Relaxed surfaces of UMo2Li2O10 (P-1)

Miller indices refer to the conventional cell with roughly a = 5.3 Å, b = 5.8 Å, c = 8.3 Å, alpha = 108.3°, beta = 100.6°, gamma = 104.1°. A slab's termination, or an adsorbate's site, needn't be the most stable one. Unless it was free, the lattice is the bulk crystal's, which may come from another functional.

A (100) slab (6 Li, 6 Mo, 30 O and 3 U atoms), relaxed in r2SCAN:
45
Lattice="5.813 0 0 -2.5624 7.8336 0 0 0 30.2008" pbc="T T F"
Li 2.558 3.745 8.091
O 1.401 2.322 8.452
O 2.351 5.596 8.534
O 3.085 0.032 9.054
O 4.084 3.197 9.063
Mo 1.75 1.091 9.624
O 0.308 0.058 9.858
U 1.893 6.411 10.098
O 0.219 4.931 10.263
Mo -1.214 3.904 10.561
O 2.179 1.822 11.154
O 3.278 4.963 11.167
O 1.419 7.211 11.647
O -0.787 2.638 11.684
Li 3.963 1.184 12.499
Li 1.008 2.257 12.711
O 1.022 4.108 13.548
O -0.081 0.812 13.592
O 2.735 1.652 13.982
O -0.78 6.422 14.058
Mo -2.14 7.399 14.703
O 2.301 6.3 14.997
U 0.537 4.891 15.1
O 4.587 3.482 15.204
Mo 3.215 2.382 15.497
O 1.855 3.359 16.143
O 0.903 0.295 16.219
O 3.718 1.136 16.609
O 0.053 5.674 16.653
Li 0.066 7.525 17.49
Li 5.487 0.764 17.702
O 1.862 7.144 18.517
O -0.344 2.571 18.554
O 1.458 0.126 19.047
O 3.609 4.818 19.034
Mo 2.289 5.878 19.64
O 0.856 4.851 19.938
U -0.818 3.37 20.103
O 3.329 1.89 20.343
Mo 1.888 0.856 20.576
O 0.552 1.916 21.147
O 2.804 6.584 21.138
O -1.276 4.185 21.667
O -0.326 7.459 21.749
Li -1.483 6.037 22.109

A (10-1) slab (6 Li, 6 Mo, 30 O and 3 U atoms), relaxed in r2SCAN with the first 25 atoms held:
45
Lattice="5.813 0 0 1.894 8.0943 0 0 0 32.1437" pbc="T T F"
O 2.697 0.9 12.192
O 2.746 6.797 12.364
O 5.734 5.884 12.553
O 5.776 1.38 12.995
Mo 1.324 0.216 13.101
Mo 6.232 5.595 14.2
O 1.78 4.431 14.306
O 3.716 8.022 14.748
O 6.704 7.109 14.937
O 4.859 4.911 15.109
O 3.575 2.293 15.341
Li 3.591 0.325 15.827
U 3.1 3.874 16.072
Li 2.609 7.423 16.317
O 2.625 5.455 16.803
O 1.34 2.837 17.035
O 5.308 0.639 17.207
O 4.378 7.821 17.396
O 4.42 3.317 17.838
Mo 5.781 2.153 17.944
Mo 4.875 7.532 19.043
O 6.236 6.368 19.149
O 0.466 1.864 19.591
O 3.454 0.951 19.78
O 3.503 6.848 19.952
O 1.445 4.017 7.774
Mo 1.794 3.635 9.378
O 3.168 2.457 9.474
O 6.155 2.888 10.162
O 2.227 5.112 10.256
O 4.907 0.254 10.5
Li 7.059 6.508 11.121
U 4.473 1.883 11.178
Li 3.687 5.297 11.652
O 4.033 3.457 11.972
O 2.166 4.291 20.172
Li 2.512 2.451 20.492
Li 4.953 1.241 21.023
U 1.726 5.865 20.965
O 7.106 7.494 21.643
O 3.973 2.636 21.888
O 5.857 4.861 21.981
O 3.031 5.291 22.67
Mo 4.406 4.113 22.766
O 4.755 3.731 24.369

A (101) slab (6 Li, 6 Mo, 30 O and 3 U atoms), relaxed in r2SCAN:
45
Lattice="5.813 0 0 -1.2059 10.5652 0 0 0 27.8647" pbc="T T F"
O 4.196 0.699 7.724
O 2.503 3.338 8.57
Mo 4.66 0.735 9.347
O 0.217 1.876 9.588
O 3.923 9.645 9.809
Li 2.976 8.047 10.033
O 0.677 5.053 10.116
U 1.962 3.115 10.238
O 3.248 1.264 10.352
O 4.5 7.125 10.634
Li -0.366 8.851 10.748
O 3.798 4.348 10.919
Mo 5.095 5.531 11.108
O 1.526 7.901 11.321
O 1.449 3.057 11.986
O -0.187 10.206 12.198
O -0.237 5.591 12.79
Mo 2.024 7.74 13.011
O 3.416 8.819 13.285
O 2.526 6.11 13.362
Li 1.387 4.377 13.527
O 4.991 1.396 13.802
U -0.668 10.132 13.932
O 0.691 8.303 14.063
Li 4.295 5.322 14.337
O 3.156 3.59 14.503
O 2.266 0.88 14.58
Mo 3.658 1.96 14.854
O 0.107 4.108 15.074
O 4.663 10.058 15.667
O 4.233 6.643 15.879
O 4.156 1.799 16.544
Mo 0.587 4.168 16.756
O 1.884 5.352 16.946
Li 0.235 0.849 17.117
O 1.182 2.574 17.23
O 2.434 8.436 17.513
U 3.72 6.585 17.626
O 5.005 4.646 17.749
Li 2.706 1.652 17.832
O 1.759 0.055 18.055
O -0.348 7.824 18.277
Mo 1.022 8.965 18.518
O 3.179 6.361 19.294
O 1.486 9 20.14
